Relaxed structures from a DFT study of the reaction Si-O + HCl → Si-Cl + H-O of one molecule with one Si-O bond in organosilicate glass (SiCOH) with one methyl group to each Si (modelled as Si22C22O33H66)

They can include metastable forms, forms that only their symmetry keeps from distorting, and reference structures, such as a clean host or a free molecule. Many lattices were held, and may come from another functional. Learned potentials proposed many of the starting structures, and made any amorphous part.

A cell of the film with the gas or its products, at a minimum along the reaction's path (22 C, 1 Cl, 67 H, 33 O and 22 Si atoms), relaxed in r2SCAN+rVV10:
145
Lattice="11.9226 0.101 -0.072 0.0994 11.7058 -0.0318 -0.0716 -0.0326 11.9666" pbc="T T T"
O 4.648 4.739 0.001
O 2.26 3.647 0.11
O 0.84 1.422 0.307
O 6.16 0.181 0.362
Si 4.583 0.584 0.473
O 4.452 2.188 0.496
Si 3.745 3.632 0.775
Si 10.111 10.604 0.805
O 7.037 4.645 1.14
O 8.494 10.644 1.067
O 10.588 0.372 1.178
H 4.667 7.988 1.243
H 3.092 8.796 1.16
H 8.424 2.095 1.42
H 3.183 7.046 1.415
Si 11.814 1.367 1.548
Si 7.331 11.658 1.549
H 8.123 7.487 1.58
H 11.989 9.257 1.598
H 0.293 5.559 1.65
C 3.655 8.002 1.665
H 10.489 8.329 1.694
C 10.922 9.322 1.847
O 4.13 11.681 1.843
O 11.184 2.824 1.871
C 7.871 1.557 2.195
O 9.358 4.632 2.35
Si 7.84 5.196 2.433
H 7.045 2.202 2.517
C 7.823 7.035 2.53
C 3.703 3.977 2.582
C 0.125 5.324 2.708
Si 10.804 4.081 2.82
H 3.331 4.985 2.79
H 6.814 7.387 2.765
O 6.474 10.917 2.768
H 1.387 11.336 2.789
H 10.825 9.568 2.909
H 8.545 1.418 3.048
H 4.719 3.923 2.989
C 0.842 0.604 3.05
H 3.073 3.263 3.123
H 1.084 5.034 3.145
H 11.707 6.338 3.136
Si 4.897 11.202 3.206
H 1.658 1.279 3.33
H 8.492 7.405 3.315
Si 3.709 8.319 3.484
O 7.097 4.522 3.726
O 4.211 9.861 3.753
H 0.186 0.492 3.919
H 1.294 8.697 3.9
H 7.738 10.6 4.004
H 5.192 1.726 4.19
O 4.828 7.337 4.167
O 10.751 3.533 4.356
H 1.794 7.059 4.357
C 2.096 8.111 4.362
C 4.747 0.79 4.54
Cl 8.746 10.532 4.841
H 3.718 0.999 4.851
H 11.593 7.552 5.227
Si 7.242 4.794 5.328
H 5.304 0.464 5.426
H 9.838 7.319 5.43
H 2.179 8.423 5.41
O 6.776 6.319 5.633
O 8.812 4.71 5.708
Si 5.397 7.173 5.687
Si 10.173 3.833 5.848
H 6.236 9.472 5.763
H 5.209 3.573 5.991
C 10.776 7.533 5.953
H 0.207 11.309 6.044
H 6.652 2.549 6.148
H 9.267 1.564 6.151
H 1.966 11.195 6.183
C 6.264 3.563 6.282
H 10.694 8.531 6.393
O 4.279 6.303 6.502
C 5.713 8.814 6.464
O 11.221 4.779 6.663
C 1.057 11.517 6.703
C 9.855 2.265 6.753
H 4.774 9.3 6.753
H 1.015 0.895 6.881
H 10.777 1.757 7.046
H 6.324 3.809 7.348
Si 11.045 6.282 7.275
H 6.351 8.711 7.347
H 3.803 1.18 7.615
H 9.292 2.48 7.669
H 2.295 4.325 7.894
O 1.031 9.015 7.998
H 3.919 3.657 8.143
Si 3.953 6.118 8.086
H 8.348 11.246 8.109
O 0.469 6.463 8.224
H 4.88 11.553 8.222
O 9.768 6.276 8.295
Si 0.88 10.602 8.291
C 3.24 4.465 8.429
C 4.258 0.771 8.524
O 2.944 7.304 8.543
Si 1.388 7.66 8.827
H 5.01 1.488 8.872
O 5.349 6.335 8.896
O 11.352 10.995 8.897
O 9.969 8.765 9.088
O 7.643 7.558 9.24
C 8.537 11.26 9.188
O 2.054 11.005 9.342
Si 9.242 7.337 9.406
H 5.208 9.466 9.408
H 8.531 0.6 9.533
H 3.041 4.364 9.501
H 6.142 3.707 9.563
Si 10.056 10.309 9.602
H 7.663 10.837 9.694
Si 2.986 0.464 9.821
H 11.155 2.858 9.812
H 0.183 4.249 9.808
Si 6.193 7.276 9.918
O 2.163 1.835 10.109
H 7.807 3.875 10.148
C 5.348 8.858 10.306
C 11.764 3.552 10.404
C 6.775 3.666 10.454
C 1.179 7.888 10.643
H 4.359 8.679 10.738
H 6.738 2.647 10.857
H 0.18 8.23 10.922
H 1.895 8.644 10.986
H 5.929 9.447 11.025
C 9.661 6.729 11.096
Si 1.25 2.561 11.246
H 11.122 3.995 11.172
H 10.739 6.575 11.199
H 1.394 6.956 11.18
O 10.293 10.247 11.209
O 3.792 11.65 11.168
H 9.165 5.778 11.312
O 6.434 6.417 11.283
Si 6.181 4.872 11.717
H 9.344 7.449 11.855

A cell of the film with the gas or its products, at a minimum along the reaction's path (22 C, 1 Cl, 67 H, 33 O and 22 Si atoms), relaxed in r2SCAN+rVV10:
145
Lattice="11.9226 0.101 -0.072 0.0994 11.7058 -0.0318 -0.0716 -0.0326 11.9666" pbc="T T T"
O 4.506 4.517 0.058
O 0.577 1.452 0.173
O 2.05 3.647 0.374
O 6.041 0.294 0.513
Si 4.43 0.535 0.512
Si 9.864 10.62 0.771
O 4.126 2.063 0.911
Si 3.555 3.584 0.991
O 10.35 0.396 1.106
H 3.07 8.449 1.128
O 6.888 4.496 1.179
H 4.589 7.546 1.219
O 8.29 10.599 1.193
H 11.724 5.738 1.359
H 3.047 6.697 1.357
H 11.844 9.313 1.406
Si 11.646 1.306 1.464
H 8.122 7.296 1.558
C 3.576 7.615 1.629
H 10.379 8.339 1.563
O 3.89 11.26 1.611
C 10.794 9.339 1.717
Si 7.117 11.569 1.738
H 8.264 1.97 1.893
O 11.112 2.745 1.973
O 9.187 4.443 2.403
C 11.804 5.472 2.419
H 1.325 11.182 2.403
Si 7.692 5.056 2.462
C 7.76 6.896 2.509
C 7.69 1.359 2.595
H 0.929 5.136 2.694
H 6.775 7.331 2.699
C 0.759 0.39 2.815
C 3.549 4.089 2.76
Si 10.7 4.056 2.818
H 10.761 9.554 2.791
O 6.18 10.704 2.768
H 3.18 5.106 2.905
H 6.885 1.984 2.995
H 11.528 6.351 3.011
H 1.565 1.059 3.134
Si 4.581 10.912 3.063
H 4.563 4.052 3.172
H 2.909 3.416 3.344
H 8.439 7.241 3.297
H 8.358 1.09 3.422
Si 3.602 7.965 3.444
O 3.935 9.562 3.647
H 0.166 0.137 3.698
H 1.169 8.13 3.736
H 4.476 1.555 3.771
O 6.91 4.441 3.753
O 4.798 7.122 4.185
C 4.267 0.605 4.276
C 1.988 7.667 4.299
O 10.772 3.673 4.403
H 1.763 6.602 4.409
H 3.256 0.653 4.693
H 4.977 0.512 5.104
H 7.38 8.584 5.12
H 9.766 7.676 5.236
H 2.005 8.107 5.303
H 11.495 8.076 5.306
Si 7.116 4.506 5.364
O 8.696 4.743 5.646
H 7.048 2.08 5.741
Si 5.472 7.149 5.673
H 6.029 9.542 5.725
H 5.449 2.804 5.941
Si 10.163 4.068 5.858
O 6.289 5.773 5.931
C 10.588 7.959 5.904
C 6.58 8.607 5.867
H 3.47 9.83 5.89
C 6.515 2.95 6.14
Cl 0.725 0.068 6.443
H 9.61 1.736 6.446
H 10.344 8.925 6.355
O 11.103 5.216 6.53
O 4.247 7.179 6.745
H 4.163 11.177 6.797
H 7.037 8.617 6.862
C 3.58 10.26 6.886
C 10.062 2.594 6.955
H 3.723 4.15 7.017
H 2.105 4.878 6.98
H 6.657 2.964 7.225
Si 10.786 6.666 7.2
H 11.053 2.292 7.306
H 4.139 9.548 7.5
H 3.843 1.698 7.582
C 3.002 4.738 7.594
Si 1.967 10.599 7.677
H 9.452 2.825 7.835
O 1.088 9.271 7.926
H 10.895 11.344 7.995
Si 3.717 6.366 8.053
O 9.423 6.531 8.09
O 0.083 6.885 8.301
H 7.599 11.404 8.322
H 5.108 0.768 8.419
H 2.716 4.158 8.477
C 4.285 1.475 8.558
O 2.628 7.315 8.786
H 4.708 2.408 8.941
Si 1.146 7.951 8.893
O 9.393 8.995 8.943
O 10.721 11.32 8.943
O 4.957 6.204 9.093
O 2.18 11.399 9.064
O 7.244 7.49 9.223
Si 8.864 7.487 9.28
C 7.877 11.374 9.383
H 6.292 3.849 9.486
H 4.971 9.423 9.644
Si 9.483 10.49 9.592
Si 3.018 0.856 9.74
H 7.85 0.701 9.772
H 11.084 3.177 9.809
H 7.066 10.887 9.934
H 0.157 4.539 9.97
Si 5.875 7.167 10.034
O 2.091 2.108 10.175
H 7.795 3.722 10.415
C 6.706 3.61 10.469
C 11.682 3.802 10.481
C 5.061 8.749 10.501
C 0.852 8.402 10.648
H 6.492 2.561 10.703
H 11.778 8.916 10.741
C 9.451 6.904 10.926
H 4.058 8.586 10.905
H 1.576 9.173 10.94
O 3.735 0.175 11.035
H 10.544 6.874 10.969
H 9.071 5.902 11.147
O 9.874 10.291 11.154
Si 1.091 2.697 11.318
H 11.014 4.204 11.25
H 0.994 7.536 11.306
H 5.654 9.268 11.265
O 6.233 6.295 11.363
H 9.096 7.578 11.711
Si 6.023 4.729 11.764

A cell of the film after the reaction (22 C, 1 Cl, 67 H, 33 O and 22 Si atoms), relaxed in r2SCAN+rVV10:
145
Lattice="11.9226 0.101 -0.072 0.0994 11.7058 -0.0318 -0.0716 -0.0326 11.9666" pbc="T T T"
O 0.59 1.467 0.168
O 4.53 4.395 0.246
O 6.048 0.355 0.526
Si 4.427 0.503 0.523
O 2.044 3.651 0.559
Si 9.877 10.614 0.597
O 10.364 0.371 1.02
O 8.294 10.583 0.987
O 4.018 1.956 1.076
Si 3.545 3.506 1.177
O 6.998 4.42 1.169
H 4.416 7.265 1.245
H 2.953 8.26 1.185
H 10.396 8.297 1.288
H 11.847 9.304 1.296
H 11.786 5.637 1.357
Si 11.68 1.222 1.453
H 2.829 6.528 1.506
C 10.776 9.295 1.524
O 3.937 11.096 1.526
H 8.296 7.194 1.674
C 3.432 7.419 1.702
Si 7.153 11.503 1.675
H 8.335 1.865 1.994
O 11.203 2.62 2.11
H 1.37 11.017 2.191
O 9.259 4.313 2.448
C 11.849 5.405 2.425
Si 7.769 4.939 2.49
C 7.838 6.777 2.575
H 10.659 9.452 2.602
O 6.238 10.546 2.644
C 0.803 0.176 2.703
C 7.771 1.199 2.651
H 0.976 5.114 2.733
H 6.84 7.214 2.676
Si 10.782 3.976 2.878
C 3.563 3.976 2.954
H 11.528 6.292 2.985
Si 4.646 10.762 2.978
H 1.61 0.813 3.079
H 6.987 1.793 3.13
H 3.218 4.996 3.13
H 8.456 0.844 3.431
H 4.581 3.91 3.352
H 8.439 7.1 3.433
H 2.918 3.299 3.527
Si 3.569 7.853 3.496
H 0.323 11.536 3.532
O 3.997 9.434 3.603
H 4.6 1.412 3.698
O 6.96 4.31 3.76
H 1.167 8.186 3.883
C 4.37 0.462 4.191
O 4.751 6.986 4.231
C 1.973 7.672 4.421
O 10.878 3.69 4.482
H 1.677 6.626 4.547
H 3.363 0.531 4.612
H 7.277 8.584 4.888
H 5.079 0.34 5.017
H 9.688 7.915 5.152
Si 7.175 4.415 5.371
H 2.053 8.117 5.42
H 11.373 8.432 5.354
O 8.743 4.739 5.629
Si 5.514 7.051 5.677
H 7.231 2 5.792
C 6.627 8.515 5.765
H 6.031 9.433 5.798
Si 10.253 4.192 5.898
O 6.298 5.655 5.921
C 10.441 8.218 5.886
H 3.486 9.87 5.945
H 5.597 2.647 5.997
C 6.657 2.848 6.181
Cl 0.933 0.35 6.349
O 11.11 5.482 6.422
H 10.098 9.143 6.361
H 7.251 8.482 6.663
H 9.824 1.915 6.767
O 4.375 7.157 6.828
H 1.914 5.064 6.918
C 3.588 10.287 6.949
H 4.258 11.148 6.885
H 3.49 4.251 6.997
C 10.26 2.844 7.145
Si 10.684 6.885 7.131
H 6.81 2.891 7.264
H 11.275 2.608 7.479
H 3.787 1.788 7.553
C 2.784 4.874 7.558
H 4.05 9.529 7.586
Si 1.98 10.814 7.649
O 0.947 9.581 7.935
H 9.678 3.158 8.02
O 9.333 6.62 8.004
Si 3.589 6.448 8.055
O 11.853 7.282 8.195
H 11.226 10.592 8.225
H 5.126 0.996 8.414
H 2.445 4.3 8.427
O 10.433 11.106 8.445
H 7.445 11.647 8.385
C 4.261 1.655 8.532
O 2.521 7.563 8.552
H 4.626 2.635 8.849
Si 1.063 8.188 8.819
O 8.884 9.017 8.972
O 2.175 11.597 9.05
O 7.045 7.144 9.141
Si 8.637 7.433 9.227
O 4.615 6.208 9.294
C 7.876 11.661 9.393
H 6.211 3.909 9.499
Si 9.31 10.513 9.457
H 8.097 0.981 9.636
H 5.092 9.419 9.68
Si 3.045 1.014 9.754
H 11.147 3.352 9.89
Si 5.734 7.076 10.1
H 7.094 11.397 10.113
H 0.192 4.713 10.212
O 2.144 2.259 10.263
H 7.728 3.717 10.39
C 6.639 3.608 10.46
H 6.425 2.548 10.631
C 11.716 3.92 10.632
C 0.875 8.55 10.606
C 5.179 8.771 10.558
H 11.821 9.085 10.759
C 9.309 6.911 10.862
H 10.392 7.058 10.914
H 1.639 9.273 10.918
O 3.78 0.267 11.002
O 9.92 10.354 10.966
H 9.094 5.857 11.067
H 4.213 8.763 11.071
H 1.003 7.64 11.204
H 5.911 9.232 11.234
Si 1.119 2.769 11.422
H 11.02 4.242 11.414
O 6.109 6.241 11.449
H 8.842 7.505 11.654
Si 6.009 4.66 11.835

A cell of the film after the gas was taken out (22 C, 66 H, 33 O and 22 Si atoms), relaxed in r2SCAN+rVV10:
143
Lattice="11.9226 0.101 -0.072 0.0994 11.7058 -0.0318 -0.0716 -0.0326 11.9666" pbc="T T T"
O 4.629 4.742 0.006
O 2.243 3.641 0.145
O 0.795 1.422 0.261
O 6.187 0.219 0.414
Si 4.603 0.594 0.486
O 4.447 2.196 0.52
Si 3.736 3.636 0.795
Si 10.099 10.585 0.854
O 7.053 4.59 1.078
O 8.486 10.626 1.105
O 10.587 0.353 1.212
H 4.543 7.921 1.206
H 2.981 8.755 1.157
H 3.047 7.005 1.42
Si 11.802 1.378 1.527
H 8.07 7.475 1.502
H 8.434 2.039 1.589
H 0.297 5.552 1.595
Si 7.311 11.612 1.633
C 3.542 7.954 1.653
H 11.967 9.248 1.697
O 11.151 2.832 1.831
H 10.465 8.32 1.774
O 4.098 11.668 1.823
C 10.896 9.314 1.924
C 7.879 1.478 2.346
O 9.357 4.668 2.322
Si 7.822 5.185 2.374
C 7.75 7.023 2.444
C 3.71 3.994 2.6
H 6.726 7.353 2.642
H 7.068 2.122 2.702
C 0.137 5.32 2.654
Si 10.798 4.096 2.78
H 3.349 5.005 2.808
O 6.407 10.843 2.769
H 1.402 11.392 2.804
C 0.875 0.676 3.026
H 4.731 3.932 2.994
H 10.786 9.57 2.984
H 1.097 5.014 3.078
H 11.741 6.339 3.085
H 8.559 1.297 3.186
H 1.709 1.354 3.233
H 3.082 3.285 3.151
H 8.381 7.417 3.248
Si 4.85 11.158 3.19
Si 3.643 8.285 3.468
O 7.085 4.513 3.672
O 4.105 9.837 3.72
H 0.254 0.624 3.926
H 1.233 8.587 3.931
O 4.806 7.33 4.118
H 5.126 1.682 4.191
O 10.751 3.557 4.321
H 1.794 6.983 4.443
C 2.063 8.043 4.396
C 4.679 0.743 4.53
H 3.643 0.949 4.82
H 11.497 7.565 5.16
Si 7.223 4.789 5.272
H 5.218 0.417 5.426
H 9.752 7.337 5.435
H 2.162 8.403 5.428
O 6.77 6.318 5.571
Si 5.405 7.193 5.627
H 6.38 9.43 5.636
O 8.789 4.703 5.668
Si 10.165 3.854 5.809
H 5.176 3.592 5.937
C 10.71 7.56 5.917
H 9.281 1.578 6.112
H 6.605 2.55 6.086
H 0.185 11.392 6.098
C 6.232 3.57 6.226
H 1.942 11.256 6.227
H 10.65 8.562 6.353
C 5.791 8.845 6.352
O 4.288 6.36 6.477
O 11.195 4.813 6.628
H 4.878 9.407 6.577
C 9.862 2.282 6.718
C 1.039 11.582 6.756
H 1.013 0.958 6.948
H 10.787 1.784 7.017
Si 11.021 6.317 7.241
H 6.297 3.81 7.292
H 6.383 8.74 7.267
H 3.78 1.191 7.59
H 9.289 2.491 7.629
H 2.28 4.381 7.862
O 1.007 9.061 8.004
H 3.901 3.701 8.096
Si 3.949 6.166 8.056
O 0.458 6.505 8.162
H 8.338 11.343 8.235
H 4.858 11.556 8.178
O 9.759 6.312 8.278
Si 0.871 10.643 8.332
C 3.23 4.512 8.391
C 4.25 0.78 8.489
O 2.931 7.348 8.503
H 5.017 1.49 8.82
Si 1.374 7.689 8.797
O 5.337 6.375 8.877
O 11.351 11.023 8.963
O 9.955 8.796 9.098
O 7.637 7.578 9.244
C 8.546 11.305 9.31
Si 9.237 7.36 9.405
H 5.237 9.499 9.445
O 2.061 11.026 9.372
H 6.032 3.695 9.526
H 3.037 4.406 9.464
H 8.561 0.628 9.7
H 11.205 2.9 9.741
Si 10.061 10.321 9.664
Si 3.012 0.483 9.821
H 0.238 4.289 9.792
H 7.674 10.874 9.814
Si 6.187 7.288 9.918
H 7.719 3.877 10.038
O 2.198 1.859 10.117
C 5.35 8.867 10.331
C 11.797 3.581 10.363
C 6.704 3.655 10.388
C 1.171 7.87 10.618
H 4.35 8.691 10.736
H 6.695 2.635 10.789
H 0.175 8.207 10.915
H 1.891 8.616 10.973
H 11.131 4.013 11.118
C 9.666 6.729 11.082
H 1.391 6.925 11.131
H 5.921 9.434 11.075
O 3.854 11.673 11.145
Si 1.254 2.572 11.237
H 10.741 6.549 11.167
H 9.15 5.788 11.296
O 6.424 6.398 11.263
O 10.308 10.2 11.266
Si 6.157 4.85 11.682
H 9.379 7.449 11.854
